Relaxed point defects in Rh2MgO4 (Fd-3m)

Each is one defect in a periodic cell, named by the atoms that it adds and removes. Nearby atoms may have rearranged, and its site needn't be the most stable one. Unless it was free, the lattice is the bulk crystal's, which may come from another functional.

N in place of one O atom (Mg12NO47Rh24, charge +1), loosely relaxed in r2SCAN:
84
Lattice="8.5478 4.2739 -4.2739 4.2739 -8.5478 -4.2739 -4.2739 -4.2739 -8.5478" pbc="T T T"
Rh 8.629 -6.495 -14.943
O 6.528 -6.313 -14.878
O 2.227 -8.627 -12.92
O 8.491 -6.345 -12.895
O 6.513 -4.358 -12.909
O 4.185 -2.052 -12.903
Rh 2.149 -10.669 -12.803
Rh 4.281 -8.527 -12.834
O 4.381 -6.473 -12.752
Rh 6.431 -6.406 -12.832
O 6.331 -8.454 -12.74
Mg 5.357 -3.195 -11.751
Mg 1.074 -7.492 -11.747
N 2.092 -10.721 -10.872
O 4.375 -8.433 -10.783
O 6.339 -6.481 -10.786
O 0.069 -4.185 -10.762
O 8.632 -4.164 -10.771
O 2.03 -2.225 -10.767
O 4.287 0.017 -10.806
Rh -2.121 -8.555 -10.69
Rh 6.416 -8.538 -10.686
Rh 4.281 -6.39 -10.694
Rh 2.125 -4.268 -10.683
Rh 6.32 0.097 -10.67
O -0.061 -8.714 -10.609
O 2.227 -6.325 -10.605
O 4.181 -4.333 -10.607
O 6.5 -2.016 -10.597
Mg 3.248 -9.56 -9.596
Mg -1.076 -5.34 -9.613
Mg 7.475 -5.326 -9.612
Mg 3.158 -1.109 -9.589
Rh 2.132 -6.398 -8.552
O 4.179 -6.313 -8.644
O 10.761 -4.351 -8.629
O 2.21 -4.344 -8.628
Rh 4.266 -4.26 -8.552
Rh 12.805 -4.283 -8.564
Rh 6.4 -2.108 -8.552
O -0.086 -2.034 -8.639
O 8.449 -2.026 -8.633
O 6.472 -0.047 -8.621
Rh 0.012 -8.554 -8.55
O 2.061 -8.445 -8.455
O 0.074 -6.498 -8.467
O 8.625 -6.494 -8.469
O -2.247 -4.183 -8.464
O 6.321 -4.156 -8.477
O 4.352 -2.21 -8.457
Mg 5.343 -7.462 -7.503
Mg 1.046 -3.2 -7.471
Mg 9.615 -3.182 -7.483
Mg 5.346 1.078 -7.434
O 2.04 -6.475 -6.497
O 4.356 -4.188 -6.501
O 6.328 -2.193 -6.501
O 8.652 0.099 -6.502
Rh 2.134 -8.53 -6.409
Rh -0.016 -6.389 -6.414
Rh 8.531 -6.404 -6.42
O 6.484 -6.299 -6.399
Rh 6.409 -4.257 -6.427
Rh 4.273 -2.135 -6.404
O 4.192 -8.613 -6.329
O -0.176 -4.329 -6.336
O 8.462 -4.346 -6.339
O 2.215 -2.047 -6.327
O 4.191 -0.087 -6.314
O 6.506 2.242 -6.318
Mg 3.208 -5.34 -5.344
Mg 7.485 -1.051 -5.342
O 2.218 -0.088 -4.361
Rh -0.014 -4.253 -4.277
Rh 2.14 -2.136 -4.274
O 4.193 -2.058 -4.347
Rh 4.268 -0.002 -4.268
Rh 6.403 2.14 -4.272
O 4.365 -6.514 -4.189
O 2.043 -4.195 -4.195
O 0.092 -2.204 -4.183
O 6.321 0.089 -4.189
O 2.063 -2.228 -2.221
Rh 0.008 -2.127 -2.136

N in place of one O atom (Mg26NO103Rh52, charge -1), relaxed in r2SCAN:
182
Lattice="12.8217 0 -4.2739 4.2739 -12.8217 0 0 4.2739 -12.8217" pbc="T T T"
Mg 13.883 -7.476 -16.021
O 10.613 -6.497 -15.04
Rh 14.954 -4.274 -14.957
O 12.899 -4.186 -15.044
Rh 12.823 -2.135 -14.962
Rh 10.682 -0.001 -14.959
O 8.627 0.08 -15.04
Rh 8.545 2.134 -14.959
O 10.599 2.052 -15.041
O 12.733 -8.638 -14.874
O 14.945 -6.311 -14.858
O 10.766 -2.056 -14.876
O 12.731 -0.084 -14.876
Mg 11.763 -5.349 -13.892
Mg 7.479 -1.07 -13.887
Mg 11.758 3.211 -13.897
O 10.763 -8.629 -12.902
O 8.472 -6.323 -12.91
O 15.039 -4.353 -12.902
O 6.501 -4.35 -12.91
O 4.194 -2.059 -12.903
O 12.741 -2.055 -12.906
O 2.222 -0.088 -12.912
O 10.765 -0.082 -12.905
O 8.464 2.219 -12.905
O 6.32 -8.479 -12.753
Rh 12.82 -8.547 -12.82
O 4.343 -6.501 -12.753
Rh 6.414 -6.408 -12.784
Rh 14.955 -6.409 -12.822
Rh 8.552 -4.272 -12.825
Rh 10.687 -2.138 -12.822
Rh 4.276 -0.002 -12.821
Rh 12.822 0 -12.822
Rh 6.409 2.138 -12.821
O 14.874 -8.465 -12.739
O 12.9 -6.496 -12.729
O 10.612 -4.192 -12.739
O 8.634 -2.214 -12.738
O 6.331 0.083 -12.739
O 4.357 2.052 -12.74
O 12.905 2.052 -12.741
Mg 13.891 -3.206 -11.755
Mg 1.075 1.061 -11.75
Mg 9.617 1.071 -11.756
Mg 9.603 -7.474 -11.748
Mg 5.348 -3.219 -11.749
O 4.343 -8.479 -10.775
O 12.905 -8.465 -10.765
N 6.289 -6.533 -10.807
O 14.881 -6.495 -10.755
O 8.641 -4.183 -10.767
O 2.057 -2.208 -10.771
O 10.608 -2.217 -10.767
O 4.368 0.078 -10.77
O 12.903 0.083 -10.767
O 6.34 2.059 -10.77
Rh 6.414 -8.51 -10.682
Rh 14.959 -8.547 -10.687
Rh 4.312 -6.408 -10.682
Rh 12.826 -6.412 -10.68
Rh 10.689 -4.272 -10.685
Rh 8.553 -2.134 -10.685
Rh 6.417 0.004 -10.686
Rh 4.274 2.134 -10.682
O 8.472 -8.635 -10.595
O 10.769 -6.327 -10.598
O 12.746 -4.357 -10.6
O 4.186 -4.35 -10.597
O 6.498 -2.053 -10.601
O 8.472 -0.077 -10.602
O 2.238 2.123 -10.586
O 10.766 2.22 -10.607
Mg 11.752 -9.613 -9.617
Mg 7.475 -5.347 -9.621
Mg 3.204 -1.059 -9.623
Mg 11.756 -1.067 -9.616
Rh 14.956 -10.684 -8.551
O 6.499 -8.636 -8.624
O 15.041 -8.631 -8.631
O 4.186 -6.321 -8.624
O 12.744 -6.327 -8.625
O 10.77 -4.355 -8.628
O 8.468 -2.052 -8.629
O 6.496 -0.076 -8.631
O 4.194 2.217 -8.627
O 12.902 -10.766 -8.469
Rh 8.55 -8.55 -8.544
O 10.608 -8.463 -8.462
O 8.639 -6.492 -8.455
Rh 10.687 -6.411 -8.543
Rh 4.272 -4.269 -8.546
Rh 12.825 -4.274 -8.547
O 6.33 -4.181 -8.457
O 4.357 -2.209 -8.467
O 12.905 -2.219 -8.468
Rh 6.411 -2.133 -8.547
Rh 8.549 0.003 -8.549
O 2.052 0.077 -8.461
O 10.604 0.083 -8.469
Rh 2.139 2.133 -8.548
Mg 5.347 -7.474 -7.493
Mg 13.892 -7.482 -7.479
Mg 9.616 -3.206 -7.481
Mg 5.341 1.07 -7.48
O 6.325 -10.765 -6.483
O 14.874 -10.767 -6.497
O 8.63 -8.465 -6.484
O 10.605 -6.493 -6.488
O 4.359 -4.188 -6.488
O 12.905 -4.195 -6.493
O 6.329 -2.213 -6.491
O 8.628 0.083 -6.494
Rh 12.821 -10.685 -6.414
Rh 10.684 -8.548 -6.409
Rh 8.549 -6.41 -6.407
Rh 6.411 -4.269 -6.409
Rh 4.274 -2.135 -6.412
Rh 12.822 -2.138 -6.411
Rh 2.135 0.002 -6.41
Rh 10.685 0 -6.412
Rh 0 2.138 -6.415
O 10.766 -10.602 -6.33
O 4.193 -8.628 -6.333
O 12.739 -8.631 -6.331
O 6.495 -6.323 -6.328
O 15.041 -6.332 -6.331
O 8.467 -4.354 -6.327
O 2.22 -2.055 -6.331
O 10.766 -2.056 -6.33
O 4.19 -0.081 -6.33
O 12.737 -0.085 -6.34
Mg 7.473 -9.618 -5.333
Mg 16.033 -9.623 -5.338
Mg 3.209 -5.343 -5.344
Mg 11.755 -5.342 -5.34
Mg 7.48 -1.066 -5.341
O 4.183 -10.6 -4.363
O 12.738 -10.602 -4.364
O 10.766 -8.632 -4.355
O 8.465 -6.326 -4.35
O 6.494 -4.35 -4.351
O 4.191 -2.056 -4.357
O 12.737 -2.067 -4.359
O 2.22 -0.09 -4.358
O 10.755 -0.085 -4.359
Rh 10.686 -10.687 -4.273
Rh 4.275 -8.546 -4.277
Rh 12.822 -8.548 -4.274
Rh 6.41 -6.405 -4.27
Rh 8.547 -4.273 -4.272
Rh 2.137 -2.14 -4.275
Rh 10.684 -2.137 -4.274
Rh 4.274 0.001 -4.274
Rh 12.819 -0.003 -4.277
O 8.636 -10.77 -4.197
O 6.326 -8.454 -4.197
O 14.874 -8.467 -4.192
O 4.357 -6.491 -4.191
O 12.905 -6.492 -4.194
O 2.057 -4.194 -4.195
O 10.602 -4.194 -4.192
O 8.627 -2.218 -4.192
O 6.329 0.081 -4.191
Mg 5.346 -11.747 -3.213
Mg 9.616 -7.481 -3.205
Mg 5.34 -3.204 -3.203
O 6.511 -10.584 -2.151
O 4.356 -8.465 -2.223
O 6.326 -6.481 -2.216
O 2.055 -2.223 -2.222
O 4.355 0.083 -2.222
Rh 8.548 -10.683 -2.142
O 8.469 -8.627 -2.057
Rh 6.413 -8.548 -2.141
Rh 4.275 -6.413 -2.136
O 4.191 -4.357 -2.055
Rh 2.137 -4.276 -2.14
O 6.49 -2.056 -2.055
Rh 6.407 0 -2.136
Mg 3.199 -1.064 -1.063
Rh 2.139 -6.414 -0.001
